Relaxed structures from a DFT study of these cases:
- cleavage on the (110) plane of TiC (Fm-3m)
- the (110) surface of TiC (Fm-3m)

They can include metastable forms, forms that only their symmetry keeps from distorting, and reference structures, such as a clean host or a free molecule. Many lattices were held, and may come from another functional. Learned potentials proposed many of the starting structures, and made any amorphous part.

A slab (10 C and 10 Ti atoms), relaxed in r2SCAN with the first 6 atoms held:
20
Lattice="3.0599 0 0 0 4.3274 0 0 0 27.8" pbc="T T F"
Ti 0 0 12.37
C 0 2.164 12.37
C 1.53 0 13.9
Ti 1.53 2.164 13.9
Ti 0 0 15.43
C 0 2.164 15.43
C 0 2.164 6.446
C 1.53 0 7.804
Ti 1.53 2.164 7.828
Ti 0 0 9.291
C 0 2.164 9.331
C 1.53 0 10.832
Ti 1.53 2.164 10.856
Ti 1.53 2.164 16.921
C 1.53 0 16.972
Ti 0 0 18.442
C 0 2.164 18.514
Ti 1.53 2.164 19.892
C 1.53 0 20.134
Ti 0 0 21.434

A slab (10 C and 10 Ti atoms), relaxed in r2SCAN with the first 6 atoms held:
20
Lattice="3.0599 0 0 0 4.3274 0 0 0 27.8" pbc="T T F"
Ti 0 0 12.37
C 0 2.164 12.37
C 1.53 0 13.9
Ti 1.53 2.164 13.9
Ti 0 0 15.43
C 0 2.164 15.43
C 0.014 0.769 7.066
C 0.729 4.047 7.264
Ti 1.489 2.138 7.801
C 3.059 2.167 9.275
Ti 0.021 4.316 9.416
C 1.525 0 10.797
Ti 1.542 2.161 10.861
Ti 1.529 2.164 16.913
C 1.53 0 16.978
Ti 3.058 0.001 18.435
C 0 2.164 18.513
Ti 1.529 2.165 19.887
C 1.53 0.001 20.134
Ti 3.059 0.004 21.431

A slab (10 C and 10 Ti atoms), relaxed in r2SCAN with the first 6 atoms held:
20
Lattice="3.0599 0 0 0 4.3274 0 0 0 27.8" pbc="T T F"
Ti 0 0 12.37
C 0 2.164 12.37
C 1.53 0 13.9
Ti 1.53 2.164 13.9
Ti 0 0 15.43
C 0 2.164 15.43
C 0.017 3.58 7.091
C 0.802 0.257 7.282
Ti 1.499 2.206 7.803
C 0.001 2.155 9.273
Ti 0.019 0.01 9.414
C 1.525 4.327 10.797
Ti 1.54 2.166 10.861
Ti 1.529 2.165 16.913
C 1.53 0.001 16.978
Ti 3.059 0.001 18.434
C 0 2.164 18.513
Ti 1.53 2.165 19.887
C 1.53 0.001 20.134
Ti 3.059 0.001 21.432

A slab (10 C and 10 Ti atoms), relaxed in r2SCAN with the first 4 atoms held:
20
Lattice="3.0599 0 0 0 4.3274 0 0 0 26.3" pbc="T T F"
Ti 0 0.001 12.37
C 0 2.164 12.37
C 1.53 0.001 13.9
Ti 1.53 2.164 13.9
C 0 2.164 6.258
Ti 0 0.001 6.391
C 1.53 0.001 7.718
Ti 1.53 2.164 7.746
C 0 2.164 9.307
Ti 0 0.001 9.355
C 1.53 0.001 10.82
Ti 1.53 2.164 10.838
Ti 0 0.001 15.432
C 0 2.164 15.449
Ti 1.53 2.164 16.914
C 1.53 0.001 16.963
Ti 0 0.001 18.523
C 0 2.164 18.551
Ti 1.53 2.164 19.878
C 1.53 0.001 20.011

A slab (20 C and 20 Ti atoms), relaxed in r2SCAN with the first 8 atoms held:
40
Lattice="0 4.3274 0 -6.1198 0 0 0 0 26.3" pbc="T T F"
Ti -3.06 0 12.37
Ti 0 0 12.37
C -3.06 2.164 12.37
C 0 2.164 12.37
C -4.59 0 13.9
C -1.53 0 13.9
Ti -4.59 2.164 13.9
Ti -1.53 2.164 13.9
C -3.06 2.164 6.261
C 0 2.164 6.261
Ti -3.06 0 6.394
Ti 0 0 6.394
C -4.59 0 7.721
C -1.53 0 7.721
Ti -4.59 2.164 7.749
Ti -1.53 2.164 7.749
C -3.06 2.164 9.308
C 0 2.164 9.308
Ti -3.06 0 9.357
Ti 0 0 9.357
C -4.59 0 10.821
C -1.53 0 10.821
Ti -4.59 2.164 10.839
Ti -1.53 2.164 10.839
Ti -3.06 0 15.431
Ti 0 0 15.431
C -3.06 2.164 15.448
C 0 2.164 15.448
Ti -4.59 2.164 16.912
Ti -1.53 2.164 16.912
C -4.59 0 16.961
C -1.53 0 16.961
Ti -3.06 0 18.521
Ti 0 0 18.521
C -3.06 2.164 18.549
C 0 2.164 18.549
Ti -4.59 2.164 19.876
Ti -1.53 2.164 19.876
C -4.59 0 20.009
C -1.53 0 20.009

A slab (20 C and 20 Ti atoms), relaxed in r2SCAN with the first 12 atoms held:
40
Lattice="0 4.3274 0 -6.1198 0 0 0 0 27.8" pbc="T T F"
C -3.06 2.163 12.369
C 0 2.163 12.369
Ti -3.06 4.327 12.369
Ti 0 4.327 12.369
Ti -4.59 2.163 13.899
Ti -1.53 2.163 13.899
C -4.59 4.327 13.899
C -1.53 4.327 13.899
C -3.06 2.163 15.429
C 0 2.163 15.429
Ti -3.06 4.327 15.429
Ti 0 4.327 15.429
C -3.06 2.163 6.383
Ti -3.06 4.327 6.436
C -4.547 4.327 7.749
C -1.573 4.327 7.749
Ti -4.493 2.163 7.846
Ti -1.627 2.163 7.846
C 0 2.163 9.229
Ti 0 4.327 9.219
C -3.06 2.163 9.327
Ti -3.06 4.327 9.385
C -4.589 4.327 10.835
C -1.531 4.327 10.835
Ti -4.6 2.163 10.858
Ti -1.52 2.163 10.858
Ti -4.6 2.163 16.94
Ti -1.52 2.163 16.94
C -4.589 4.327 16.964
C -1.531 4.327 16.964
Ti -3.06 4.327 18.414
C -3.06 2.163 18.472
C 0 2.163 18.569
Ti 0 4.327 18.58
Ti -4.493 2.163 19.953
Ti -1.627 2.163 19.953
C -4.547 4.327 20.05
C -1.573 4.327 20.05
C -3.06 2.163 21.416
Ti -3.06 4.327 21.363

A slab (20 C and 20 Ti atoms), relaxed in r2SCAN with the first 8 atoms held:
40
Lattice="3.0599 -4.3274 0 3.0599 4.3274 0 0 0 26.3" pbc="T T F"
C 3.06 -2.164 12.37
Ti 0 0 12.37
Ti 3.06 0 12.37
C 3.06 2.164 12.37
Ti 1.53 -2.164 13.9
C 1.53 0 13.9
C 4.59 0 13.9
Ti 1.53 2.164 13.9
C 3.06 -2.164 6.261
C 3.06 2.164 6.261
Ti 0 0 6.394
Ti 3.06 0 6.394
Ti 1.53 -2.164 7.749
C 1.53 0 7.721
C 4.59 0 7.721
Ti 1.53 2.164 7.749
C 3.06 -2.164 9.308
C 3.06 2.164 9.308
Ti 0 0 9.357
Ti 3.06 0 9.357
Ti 1.53 -2.164 10.839
C 1.53 0 10.821
C 4.59 0 10.821
Ti 1.53 2.164 10.839
C 3.06 -2.164 15.448
Ti 0 0 15.431
Ti 3.06 0 15.431
C 3.06 2.164 15.448
Ti 1.53 -2.164 16.912
Ti 1.53 2.164 16.912
C 1.53 0 16.961
C 4.59 0 16.961
C 3.06 -2.164 18.549
Ti 0 0 18.521
Ti 3.06 0 18.521
C 3.06 2.164 18.549
Ti 1.53 -2.164 19.876
Ti 1.53 2.164 19.876
C 1.53 0 20.009
C 4.59 0 20.009

A slab (20 C and 20 Ti atoms), relaxed in r2SCAN with the first 12 atoms held:
40
Lattice="3.0599 -4.3274 0 3.0599 4.3274 0 0 0 27.8" pbc="T T F"
C 3.06 -2.164 12.37
Ti 0 0 12.37
Ti 3.06 0 12.37
C 3.06 2.164 12.37
Ti 1.53 -2.164 13.9
C 1.53 0 13.9
C 4.59 0 13.9
Ti 1.53 2.164 13.9
C 3.06 -2.164 15.43
Ti 0 0 15.43
Ti 3.06 0 15.43
C 3.06 2.164 15.43
C 3.06 -0.453 7.312
C 1.742 0.005 7.63
C 4.378 0.005 7.63
Ti 1.631 -2.134 7.91
Ti 4.488 -2.134 7.91
C 3.06 2.176 9.213
C 3.06 -2.21 9.309
Ti 3.06 4.272 9.254
Ti 3.06 0.052 9.463
C 1.512 -0.002 10.814
C 4.607 -0.002 10.814
Ti 1.536 -2.159 10.891
Ti 4.583 -2.159 10.891
Ti 1.53 -2.164 16.925
Ti 1.529 2.163 16.925
C 1.53 0 16.982
C 4.589 0 16.982
Ti 3.06 0.02 18.432
Ti 3.06 4.308 18.433
C 3.06 -2.164 18.5
C 3.06 2.164 18.511
Ti 1.569 -2.164 19.925
Ti 4.55 -2.164 19.925
C 1.529 0.001 20.143
C 4.59 0.001 20.143
Ti 3.06 -4.147 21.45
C 3.06 -2.163 21.46
Ti 3.06 -0.18 21.45
